Relaxed structures: Co3Y on amorphous SiO2

The learned potential PET-MAD made the oxide and the electrode by melting and quenching. DFT then relaxed the atoms toward forces of 0.1 eV/Å.

A periodic stack of oxide and electrode (Co55O68Si34Y18), relaxed in r2SCAN:
175
Lattice="10.5 0 0 0 10.5 0 0 0 24.5984" pbc="T T T"
O 9.281 2.761 0.323
Si 6.851 4.93 0.284
Si 4.074 6.024 0.462
O 5.677 9.72 0.568
O 3.263 4.62 0.709
O 8.244 9.903 0.726
Si 4.347 0.168 0.762
O 5.612 5.778 0.808
Si 0.578 7.191 0.855
O 9.46 7.243 0.903
O 0.936 5.614 0.956
O 3.099 9.683 1.026
O 1.181 2.933 1.266
O 8.007 4.987 1.419
Si 1.859 4.411 1.499
O 3.564 7.104 1.523
Si 10.167 2.42 1.627
O 10.017 0.832 2.047
O 4.401 1.249 1.976
Si 8.668 6.343 1.989
O 1.278 8.093 2.021
Si 2.873 8.457 2.051
Si 8.553 0.068 2.173
O 7.562 1.319 2.464
O 7.457 7.194 2.603
O 9.584 3.331 2.833
O 2.011 4.503 3.114
O 9.803 6.113 3.122
O 5.833 3.164 3.211
Si 4.647 1.985 3.404
O 3.566 8.916 3.43
O 8.286 9.525 3.411
Si 6.954 2.063 3.755
Si 7.516 8.135 3.908
O 3.265 2.434 4.117
O 5.72 1.132 4.371
Si 9.59 3.351 4.446
Si 2.094 3.539 4.414
O 5.984 8.201 4.399
Si 9.766 6.29 4.73
Si 4.332 8.21 4.702
O 8.166 2.504 4.801
O 0.629 2.857 4.772
O 3.522 6.748 4.784
O 8.602 7.446 4.989
O 9.313 4.771 5.188
O 0.736 6.601 5.351
O 2.48 4.506 5.671
Si 2.365 6.236 5.879
O 4.146 8.915 6.093
Y 7.032 2.979 7.554
Y 9.126 9.739 7.677
Y 4.394 7.827 7.899
Y 3.216 4.098 8.052
Y 0.564 6.769 8.536
Co 7.695 6.534 8.629
Co 1.11 0.636 8.774
Co 7.325 0.634 9.016
Co 5.648 5.117 8.973
Co 5.062 0.016 9.203
Co 6.913 8.859 9.153
Co 3.22 1.605 9.366
Y 10.249 3.291 9.414
Co 5.552 2.228 9.663
Co 2.846 9.767 9.656
Co 7.536 4.345 9.844
Co 0.553 9.187 9.94
Co 9.491 0.431 10.137
Co 2.134 5.211 10.327
Co 8.896 8.276 10.263
Co 2.452 7.576 10.367
Co 4.77 8.599 10.433
Co 9.143 5.943 10.5
Co 4.257 6.178 10.488
Co 6.518 6.985 10.549
Co 7.941 2.144 10.627
Co 4.179 3.835 10.63
Co 2.06 2.899 10.916
Co 1.239 0.739 11.08
Co 0.329 7.357 11.439
Y 6.917 10.038 11.717
Co 10.005 2.08 11.893
Co 6.099 2.837 11.861
Co 5.992 5.168 11.851
Y 3.931 0.796 11.987
Co 8.406 4.096 11.971
Co 1.928 9.072 12.067
Y 0.627 4.806 12.556
Y 4.196 7.567 13.038
Co 7.932 1.934 13.138
Y 8.22 6.812 13.078
Co 1.559 1.777 13.225
Y 10.012 9.975 13.201
Y 3.814 3.98 13.481
Co 6.728 4.106 13.797
Co 0.832 7.557 14.019
Co 5.689 1.836 14.137
Co 2.371 9.988 14.075
Co 10.015 2.238 14.237
Co 9.043 4.222 14.237
Co 7.2 0.062 14.57
Co 6.323 8.43 14.682
Co 6.02 6.135 14.781
Co 4.721 10.144 14.752
Co 1.86 5.627 15.033
Co 3.392 1.626 15.088
Co 1.372 3.382 15.095
Co 10.022 5.975 15.313
Co 7.622 2.603 15.405
Co 2.764 7.882 15.448
Co 9.225 0.622 15.633
Co 1.097 1.062 15.619
Co 4.009 5.831 15.709
Co 0.758 9.27 15.798
Co 5.645 3.943 15.881
Co 7.81 5.19 15.934
Co 3.272 3.712 16.282
Y 8.548 8.349 16.28
Co 2.979 10.046 16.357
Y 9.818 3.279 16.921
Y 5.826 1.124 16.992
Y 5.173 7.637 17.106
Y 1.383 6.676 17.357
O 7.453 0.559 18.322
O 9.733 1.753 18.931
O 2.15 1.659 19.136
Si 7.294 8.396 19.146
O 6.498 6.882 19.278
O 4.894 2.229 19.416
Si 8.182 1.333 19.474
O 1.722 5.717 19.664
Si 0.638 1.794 19.756
O 7.454 2.773 19.767
Si 3.434 1.964 20.106
O 6.279 9.351 20.212
Si 5.985 3.084 20.344
O 5.676 4.662 20.324
O 0.546 3.332 20.365
O 8.442 8.445 20.434
Si 6.521 6.006 20.64
Si 1.766 4.335 20.68
O 0.563 0.595 20.804
O 3.083 3.421 20.769
O 8.203 0.547 20.918
Si 1.959 6.663 21.048
O 3.458 7.196 21.019
O 8.015 5.535 21.101
O 3.638 0.823 21.224
Si 7.545 9.57 21.238
O 0.966 7.872 21.363
O 5.865 6.924 21.82
O 5.756 2.566 21.877
O 1.746 5.324 21.982
Si 4.435 7.502 22.286
Si 0.522 0.41 22.395
Si 3.519 0.032 22.628
O 8.166 2.788 22.575
Si 8.713 5.671 22.561
O 4.278 9.093 22.578
O 9.365 7.115 22.684
Si 0.082 8.125 22.716
O 10.048 9.662 22.747
O 7.247 9.339 22.839
O 9.85 4.546 22.947
O 1.943 10.384 22.92
O 0.159 1.876 22.973
Si 6.704 2.493 23.183
Si 9.553 2.997 23.348
O 7.502 5.638 23.605
O 3.938 6.635 23.563
O 4.089 0.867 23.905
O 6.804 1.097 23.909
O 1.008 7.791 24.007
Si 7.01 10.066 24.279
O 6.305 3.502 24.379

A periodic stack of oxide and electrode (Co55O68Si34Y18), relaxed in r2SCAN:
175
Lattice="10.5 0 0 0 10.5 0 0 0 26.1282" pbc="T T T"
Si 7.364 9.171 0.144
O 2.157 7.38 0.322
O 6.932 7.616 0.338
O 5.484 5.322 0.532
Si 3.372 8.384 0.685
Si 5.191 3.794 0.984
O 9.288 3.809 1.055
O 6.638 3.115 1.22
Si 0.172 4.652 1.196
Si 5.924 6.719 1.242
O 1.496 3.735 1.41
O 4.57 7.588 1.414
O 7.49 9.865 1.593
O 2.951 9.556 1.698
Si 8.08 3.197 1.959
O 4.121 3.746 2.211
O 2.58 1.551 2.33
O 8.498 1.701 2.35
Si 2.612 3.159 2.428
O 10.491 5.657 2.45
O 6.672 6.378 2.629
Si 8.313 0.158 2.718
O 9.782 10.012 2.848
Si 2.862 0.078 2.924
O 7.873 4.077 3.286
Si 7.321 5.502 3.844
O 4.185 0.162 3.867
O 2.172 3.592 3.92
Si 10.262 6.3 3.912
O 0.257 7.826 3.865
O 1.686 10.051 3.895
Si 0.221 9.406 4.005
O 7.566 0.017 4.147
O 8.699 6.244 4.354
O 0.271 1.88 4.996
O 6.215 5.204 4.957
O 0.762 5.586 4.972
Si 2.117 4.706 5.101
O 3.485 5.501 5.169
Si 4.297 0.547 5.446
O 5.162 7.448 5.535
O 10.139 9.819 5.482
Si 7.16 0.302 5.674
O 5.792 1.194 5.688
O 3.051 1.533 5.793
Si 1.577 2.162 5.995
Si 4.984 5.804 5.954
Si 10.054 0.821 6.055
O 8.461 1.087 6.409
O 1.769 3.72 6.396
O 4.216 9.748 6.401
O 6.832 9.407 6.455
Si 5.354 8.593 6.64
O 0.776 1.195 7.151
O 5.454 7.955 8.099
Y 8.123 2.389 8.952
Y 0.745 5.401 8.979
Y 7.521 8.319 8.96
Y 4.778 5.979 9.083
Y 1.821 1.128 9.314
Co 0.18 3.128 10.484
Co 9.346 6.689 10.483
Co 9.777 9.142 10.508
Co 9.947 0.948 10.607
Co 5.917 1.254 10.575
Co 2.389 3.873 10.581
Co 7.813 10.426 10.585
Co 1.042 7.716 10.747
Co 8.894 4.399 10.79
Co 3.843 0.185 10.886
Co 2.816 6.241 10.922
Co 6.253 3.508 11.026
Co 6.986 5.806 10.996
Co 3.978 2.435 11.417
Co 7.639 8.097 11.528
Co 3.3 8.511 11.461
Co 1.366 10.008 11.467
Co 8.023 1.996 11.586
Co 4.413 4.766 11.584
Co 5.297 7.234 11.635
Co 5.794 9.526 11.591
Co 1.651 1.881 11.95
Y 0.823 5.215 12.525
Co 9.822 7.861 12.553
Co 10.029 2.641 12.707
Co 7.718 3.901 12.832
Co 8.539 6.03 12.775
Co 3.146 0.385 13.004
Co 5.894 5.234 13.237
Y 9.213 10.376 13.164
Co 3.863 6.614 13.322
Y 5.852 1.295 13.474
Co 4.527 9.078 13.501
Y 1.65 8.534 13.825
Co 1.331 1.057 14.23
Y 3.286 3.49 14.282
Y 6.915 7.658 14.255
Co 8.398 2.284 14.382
Co 9.108 4.559 14.601
Co 10.014 6.701 14.578
Co 0.252 2.949 14.922
Co 2.398 6.09 15.025
Co 6.847 4.222 15.227
Co 4.891 5.746 15.286
Co 3.186 10.475 15.348
Co 3.773 8.029 15.559
Co 9.551 8.713 15.575
Co 5.475 9.775 15.62
Co 7.981 0.196 15.679
Co 10.21 0.752 15.808
Co 0.713 4.927 15.857
Co 6.708 2.079 16.131
Co 4.575 1.326 16.521
Co 0.817 7.242 16.464
Co 1.206 9.572 16.511
Co 9.015 2.703 16.575
Co 4.889 3.554 16.637
Co 7.554 8.78 16.776
Y 8.642 6.043 17.03
Co 5.573 7.67 17.025
Y 1.847 2.03 17.29
Co 5.936 5.465 17.323
Co 6.394 0.148 17.586
Y 3.265 5.868 17.676
Y 3.666 9.673 18.184
Y 9.443 10.128 18.191
Si 1.391 7.988 18.495
Y 6.464 2.884 18.66
O 8.612 6.556 19.189
O 2.475 0.745 19.271
Y 6.967 8.065 19.377
O 0.918 2.666 19.815
O 0.433 7.742 19.961
O 0.185 5.169 20.155
Si 9.858 6.578 20.194
O 8.793 9.333 20.289
Si 1.639 1.314 20.474
Si 0.098 3.708 20.76
O 9.088 3.171 20.886
O 0.428 0.352 21.038
O 6.628 2.887 21.377
Si 9.522 10.104 21.483
O 2.586 1.958 21.657
O 9.089 6.581 21.66
Si 8.14 2.305 21.849
O 3.604 7.303 21.848
O 6.464 7.452 21.787
O 8.459 0.774 21.893
O 3.154 4.654 22.182
O 0.738 3.651 22.269
Si 2.296 3.295 22.539
Si 7.738 6.62 22.508
Si 5.032 7.665 22.603
O 7.029 5.209 22.778
Si 6.595 3.679 22.867
Si 3.312 6.076 22.95
O 9.732 9.305 22.88
O 5.122 9.153 23.192
O 7.927 2.869 23.377
O 5.244 3.387 23.639
O 4.761 6.445 23.696
O 8.142 7.392 23.86
O 2.129 6.197 24.031
O 2.699 2.917 24.06
Si 9.343 8.453 24.191
O 4.41 0.92 24.264
Si 4.199 2.492 24.499
Si 4.885 9.925 24.598
O 0.19 7.756 24.703
Si 1.239 6.704 25.294
O 3.782 9.086 25.415
O 8.745 9.303 25.439
O 6.238 9.991 25.456
O 4.424 2.896 26.02
O 0.427 5.478 25.959

A periodic stack of oxide and electrode (Co55O68Si34Y18), relaxed in r2SCAN:
175
Lattice="10.5 0 0 0 10.5 0 0 0 27.2688" pbc="T T T"
O 5.507 9.606 0.004
O 4.828 2.004 0.378
O 2.456 0.927 1.115
O 7.896 9.27 1.132
Si 9.205 8.325 1.308
Si 6.337 9.589 1.376
O 9.2 6.744 1.759
Si 5.295 1.957 1.915
O 6.081 0.548 2.129
O 5.86 8.276 2.194
O 5.869 3.418 2.467
Si 1.926 1.162 2.649
O 1.308 6.702 2.632
O 0.425 0.537 2.731
O 3.519 5.045 2.72
O 9.944 8.811 2.663
O 3.882 2.281 2.772
O 10.267 4.689 2.931
Si 10.235 6.3 2.961
O 1.455 2.688 3.071
Si 4.419 3.792 3.219
Si 2.694 6.324 3.372
O 3.707 7.581 3.404
Si 5.278 7.873 3.623
O 2.759 0.154 3.655
Si 10.132 10.03 3.701
Si 0.199 3.41 3.798
O 8.673 0.154 4.131
O 9.302 2.652 4.066
O 5.914 6.591 4.434
O 9.783 6.763 4.473
O 5.679 9.139 4.556
O 4.568 3.939 4.805
O 2.318 5.995 4.909
Si 8.712 1.504 5.041
O 0.341 9.684 5.114
Si 3.156 0.296 5.215
O 4.528 1.211 5.151
O 0.786 3.825 5.262
O 7.182 1.915 5.491
O 1.948 0.954 6.037
Si 1.578 5.026 5.965
Si 6.374 6.407 5.993
Si 5.771 1.508 6.14
O 7.913 5.923 6.06
Si 9.432 6.632 6.064
Si 5.292 9.213 6.127
O 3.677 9.441 6.052
O 9.76 1.33 6.276
Si 4.409 4.119 6.397
Si 0.523 0.099 6.571
O 0.354 5.884 6.689
O 2.86 4.408 6.805
O 5.454 5.312 6.798
O 6.015 7.864 6.768
O 5.923 0.033 6.891
O 5.079 2.735 7.063
O 9.239 7.794 7.134
Y 10.16 2.384 8.724
Y 0.43 7.42 8.736
Co 0.615 10.218 8.759
Y 7.643 8.483 8.901
Y 4.198 1.237 9.057
Co 7.1 1.015 9.51
Y 6.254 4.341 9.631
Co 9.156 0.017 9.718
Co 2.82 5.038 10.07
Co 2.005 0.654 10.189
Co 8.794 4.51 10.401
Co 0.531 5.05 10.437
Co 1.772 2.894 10.639
Co 8.965 6.726 10.665
Co 1.345 8.975 10.794
Co 5.662 10.045 10.802
Co 8.33 2.342 10.916
Co 4.013 3.336 10.991
Co 5.2 7.662 10.953
Co 2.79 7.092 11.089
Co 9.527 8.864 11.305
Co 3.528 9.38 11.298
Co 6.005 1.905 11.399
Co 4.699 5.474 11.576
Co 7.78 0.183 11.658
Co 3.632 1.162 11.746
Co 0.553 7.02 11.85
Co 10.281 3.281 11.894
Co 7.071 6.195 11.935
Co 7.143 8.492 11.872
Y 0.14 0.799 11.982
Co 7.109 3.88 12.288
Co 9.46 5.205 12.639
Y 2.106 4.654 12.948
Co 8.989 7.432 13.095
Co 4.908 3.086 13.165
Y 5.437 0.09 13.629
Co 5.756 5.317 13.64
Co 8.608 9.653 13.643
Y 1.481 9.185 13.698
Co 2.864 2.034 13.785
Y 4.141 7.368 13.804
Y 8.382 2.17 14.081
Co 6.942 7.669 14.226
Co 8.005 5.387 14.346
Co 0.31 6.582 14.268
Co 0.689 2.068 14.401
Co 10.345 4.39 14.858
Co 6.249 3.562 15.083
Co 4.002 4.58 15.095
Co 10.12 0.041 15.191
Co 4.443 2.081 15.482
Co 7.3 9.912 15.543
Co 2.109 3.402 15.699
Co 1.966 6.062 15.827
Co 6.176 5.936 15.855
Y 9.024 7.817 16.131
Co 5.817 8.225 16.239
Co 1.244 8.343 16.176
Co 3.508 8.623 16.332
Co 4.995 10.495 16.4
Co 6.628 1.681 16.529
Co 10.402 2.296 16.551
Y 2.184 0.662 16.699
Co 4.103 6.459 16.662
Co 8.698 0.71 16.858
Y 8.235 4.198 16.919
Co 0.656 4.469 17.076
Y 4.569 3.753 17.529
Co 10.482 9.797 17.759
Y 1.943 7.412 18.46
Y 6.706 10.016 18.467
Y 9.35 1.733 19.124
Si 0.338 9.748 19.93
O 7.86 0.454 20.285
O 1.833 9.204 20.635
O 0.44 0.89 20.652
O 7.004 8.579 20.767
O 9.686 9.172 21.071
O 2.822 6.919 21.152
Si 8.172 9.717 21.259
O 5.371 6.401 21.36
O 4.447 8.885 21.478
Si 2.849 8.503 21.643
Si 5.8 7.959 21.683
O 1.091 3.058 21.867
O 3.304 4.493 21.923
Si 3.91 5.988 21.967
Si 0.659 1.51 22.114
Si 1.957 4.089 22.764
O 7.839 10.011 22.829
O 9.865 1.368 23.145
O 1.612 0.673 23.179
O 1.083 5.398 23.237
O 6.292 8.016 23.231
O 2.487 8.521 23.232
O 3.978 6.441 23.53
Si 7.059 9.227 24.003
O 2.378 3.328 24.126
Si 0.36 0.672 24.283
Si 3.178 7.576 24.377
Si 0.815 5.923 24.779
O 5.948 10.152 24.753
O 10.092 6.987 24.887
O 10.487 9.728 24.893
O 8.101 8.666 25.112
O 2.097 6.785 25.276
O 0.603 1.797 25.436
O 4.088 8.428 25.383
Si 1.517 3.152 25.494
Si 9.662 8.447 25.499
O 0.676 4.55 25.672
Si 4.789 9.809 25.843
O 3.631 0.447 26.004
O 2.583 2.887 26.665
O 9.898 8.418 27.107
Si 3.336 1.55 27.171
